Relaxed surfaces of NiSn (P63/mmc)

Miller indices refer to the conventional cell with roughly a = 3.9 Å, c = 5.2 Å. A slab's termination, or an adsorbate's site, needn't be the most stable one. Unless it was free, the lattice is the bulk crystal's, which may come from another functional.

A (10-10) slab (6 Ni and 6 Sn atoms), relaxed in r2SCAN:
12
Lattice="3.9477 0 0 0 5.0377 0 0 0 23.3968" pbc="T T F"
Sn 0 3.778 7.294
Ni 1.974 0.008 8.3
Ni 1.974 2.511 8.3
Sn 0 1.259 9.403
Sn 1.974 3.778 10.541
Ni 0 0 11.698
Ni 0 2.519 11.698
Sn 1.974 1.259 12.856
Sn 0 3.778 13.994
Ni 1.974 2.526 15.097
Ni 1.974 5.03 15.097
Sn 0 1.259 16.103
